Relaxed structures: Zn0.375Cd0.625Se/Hg0.125Cd0.25Mg0.625S0.375Se0.625 on InP(001)

Each layer is strained to the substrate's lattice, and an alloy is one quasirandom cell.

Bulk Hg0.125Cd0.25Mg0.625S0.375Se0.625, strained in its (001) plane (4 Cd, 2 Hg, 10 Mg, 6 S and 10 Se atoms), relaxed in r2SCAN+rVV10:
32
Lattice="8.3226 0 0 0 8.3226 0 0 0 11.839" pbc="T T T"
Hg 0.05 4.246 0.625
Mg 4.159 4.175 0.65
Cd 0.021 8.259 0.796
Mg 4.157 8.273 0.821
Se 2.157 4.238 2.245
Se 6.211 4.184 2.173
S 2.13 8.23 2.228
S 6.208 8.304 2.167
Cd 2.086 2.011 3.661
Cd 6.242 2.019 3.675
Mg 2.015 6.314 3.744
Hg 6.262 6.3 3.798
S 0.074 6.286 5.246
Se 0.005 2.039 5.274
Se 4.164 2.039 5.299
Se 4.064 6.295 5.273
Mg 0.011 4.228 6.6
Mg 4.157 4.177 6.68
Mg 0.004 8.254 6.736
Mg 4.153 8.316 6.831
Se 2.059 4.189 8.15
Se 6.266 4.238 8.104
S 6.26 8.236 8.089
S 2.056 8.299 8.137
Mg 2.081 2.011 9.503
Cd 6.207 2.017 9.542
Mg 2.03 6.315 9.604
Mg 6.291 6.311 9.612
Se 0.049 2.023 11.029
S 0.003 6.329 10.965
Se 4.159 6.282 11.049
Se 4.082 2.017 11.119

A superlattice of the two layers (22 Cd, 4 Hg, 13 Mg, 9 S, 39 Se and 9 Zn atoms), relaxed in r2SCAN:
96
Lattice="8.3226 0 0 0 8.3226 0 0 0 35.7923" pbc="T T T"
Zn 0.021 0.009 0.791
Cd 0.014 4.2 0.771
Cd 4.17 0.052 0.913
Cd 4.159 4.117 0.872
Se 1.944 0.117 2.317
Se 6.402 0.108 2.298
Se 2.055 4.051 2.437
Se 6.278 4.056 2.415
Zn 2.029 2.046 3.842
Zn 6.309 2.045 3.82
Cd 2.036 6.284 3.82
Cd 6.298 6.282 3.813
Se 4.174 1.951 5.116
Se 0.002 2.076 5.278
Se 4.17 6.338 5.329
Se 0.003 6.234 5.463
Zn 0.004 0.034 6.696
Zn 4.171 0.037 6.673
Zn 0.002 4.113 6.707
Cd 4.167 4.084 6.695
Se 2.089 0.016 8.015
Se 6.247 0.016 8.02
Se 1.965 4.156 8.154
Se 6.365 4.157 8.156
Cd 2.02 2.035 9.693
Cd 6.308 2.036 9.694
Cd 2.025 6.298 9.701
Cd 6.302 6.298 9.703
Se 4.164 2.084 11.184
Se 4.163 6.235 11.242
Se 0.002 1.956 11.371
Se 0.002 6.369 11.421
Cd 4.167 0.028 12.803
Cd 4.165 4.127 12.817
Cd 8.322 4.137 12.849
Zn 0 0.032 12.881
Se 2.002 0.11 14.307
Se 6.325 0.11 14.317
Se 6.226 4.047 14.441
Se 2.098 4.051 14.434
Zn 2.105 2.042 15.832
Zn 6.217 2.042 15.848
Cd 2.106 6.282 15.822
Cd 6.211 6.278 15.83
Se 0.007 2.008 17.147
Se 4.154 2.012 17.248
Se 0 6.288 17.365
Se 4.156 6.273 17.456
Hg 0.041 4.077 18.791
Mg 4.149 4.102 18.755
Mg 4.147 0.027 18.923
Cd 0.006 0.059 18.941
S 6.181 0.023 20.291
Se 6.181 4.121 20.303
S 2.134 8.285 20.335
Se 2.169 4.187 20.368
Cd 2.101 2.007 21.843
Mg 1.998 6.321 21.787
Cd 6.224 2.007 21.86
Hg 6.252 6.285 21.854
S 0.073 6.287 23.31
Se 4.043 6.282 23.329
Se 0.005 2.035 23.424
Se 4.159 2.032 23.477
Mg 0.019 4.253 24.688
Mg 4.139 4.202 24.78
Mg 0.012 8.226 24.835
Mg 4.149 8.266 24.918
Se 2.054 4.19 26.242
Se 6.261 4.254 26.175
S 6.256 8.225 26.166
S 2.064 8.292 26.223
Mg 2.103 2.008 27.583
Cd 6.198 2.023 27.599
Mg 2.048 6.316 27.669
Mg 6.275 6.315 27.685
S 0.006 6.326 28.991
Se 0.052 2.018 29.075
Se 4.156 6.286 29.122
Se 4.088 2.039 29.206
Hg 0.046 4.251 30.483
Mg 4.136 4.2 30.58
Cd 0.016 8.241 30.66
Mg 4.142 8.279 30.718
S 6.207 8.275 32.031
Se 6.225 4.216 32.055
Se 2.118 4.289 32.149
S 2.114 8.213 32.106
Cd 2.058 2.022 33.483
Cd 6.281 2.016 33.487
Mg 1.978 6.35 33.675
Hg 6.305 6.307 33.713
Se 4.171 2.071 35.036
Se 0.008 1.976 35.125
Se 4.073 6.261 35.146
S 0.065 6.398 35.228
